Relaxed surfaces of GaInTe2 (R3m)

Miller indices refer to the conventional cell with roughly a = 4.2 Å, c = 25.5 Å. A slab's termination, or an adsorbate's site, needn't be the most stable one. Unless it was free, the lattice is the bulk crystal's, which may come from another functional.

A (0001) slab (2 Ga, 2 In and 4 Te atoms), relaxed in r2SCAN+rVV10 with the first 4 atoms held:
8
Lattice="4.1832 0 0 -2.0916 3.6227 0 0 0 28.3246" pbc="T T F"
In 2.092 1.208 10.993
Te 0 0 12.439
Te 0 2.415 15.886
Ga 0 0 17.102
Te 0 0 7.171
Ga 2.092 1.208 8.386
In 0 0 19.71
Te 0 2.415 21.152

A (11-20) slab (7 Ga, 7 In and 14 Te atoms), relaxed in r2SCAN+rVV10:
28
Lattice="7.2455 0 0 2.4152 8.7155 0 0 0 26.8896" pbc="T T F"
Te 2.515 3.996 6.754
Te 4.832 7.394 7.267
In 7.632 2.613 7.624
Ga 0.369 0 7.895
In 3.542 2.704 9.048
Ga 3.526 0.08 9.222
Te 5.949 4.187 9.186
Te 8.299 7.452 9.387
In 7.151 2.704 11.325
Te 2.364 4.088 11.272
Ga 7.161 0.082 11.391
Te 4.762 7.629 11.378
Ga 3.54 0.119 13.445
In 3.548 2.719 13.445
Te 5.981 4.158 13.445
Te 8.365 7.579 13.445
Ga 7.161 0.082 15.498
Te 4.762 7.629 15.511
In 7.151 2.704 15.564
Te 2.364 4.088 15.618
Te 8.299 7.452 17.502
Ga 3.526 0.08 17.668
Te 5.949 4.187 17.703
In 3.542 2.704 17.842
Ga 0.369 0 18.995
In 7.632 2.613 19.266
Te 4.832 7.394 19.622
Te 2.515 3.996 20.135

A (01-18) slab (7 Ga, 7 In and 14 Te atoms), relaxed in r2SCAN+rVV10 with the first 12 atoms held:
28
Lattice="4.1832 0 0 0 13.0111 0 0 0 30.7827" pbc="T T F"
In 0 9.41 12.023
Te 0 3.262 12.42
Ga 2.092 4.974 12.515
Te 2.092 9.482 13.906
In 2.092 6.72 14.45
Te 2.092 0.573 14.847
Ga 0 2.284 14.942
Te 0 6.792 16.333
In 0 4.03 16.877
Te 0 10.894 17.274
Ga 2.092 12.605 17.368
Te 2.092 4.102 18.759
In 0 12.76 6.877
Te 0 8.572 7.613
Ga 2.092 10.239 8.015
Te 2.092 1.556 8.059
In 2.092 12.317 9.682
Te 2.092 5.902 9.992
Ga 0 7.595 10.134
Te 0 12.244 11.534
In 2.092 1.305 19.376
Ga 0 9.903 19.732
Te 2.092 8.247 19.785
Te 0 1.293 21.293
In 0 11.509 21.759
Ga 2.092 8.245 22.504
Te 0 6.918 23.27
Te 2.092 10.757 23.483

A (01-15) slab (5 Ga, 5 In and 10 Te atoms), relaxed in r2SCAN+rVV10 with the first 8 atoms held:
20
Lattice="4.1832 0 0 2.0916 10.6027 0 0 0 28.0678" pbc="T T F"
Ga 2.092 6.517 11.642
Te 4.183 4.829 11.941
Te 4.183 0.62 11.964
In 2.092 8.659 13.126
Ga 4.183 4.453 14.62
Te 2.092 2.766 14.919
Te 4.183 9.16 14.942
In 4.183 6.596 16.104
In 4.183 0.159 7.307
Te 2.092 2.167 8.11
Te 2.092 6.783 8.952
Ga 4.183 8.487 8.997
In 2.092 0.282 10.142
Ga 2.092 2.387 17.552
Te 4.183 0.796 18
Te 2.092 7.048 17.975
In 2.092 4.45 19.112
Ga 4.183 1.487 20.64
Te 4.183 4.164 20.967
Te 2.092 0.394 21.708
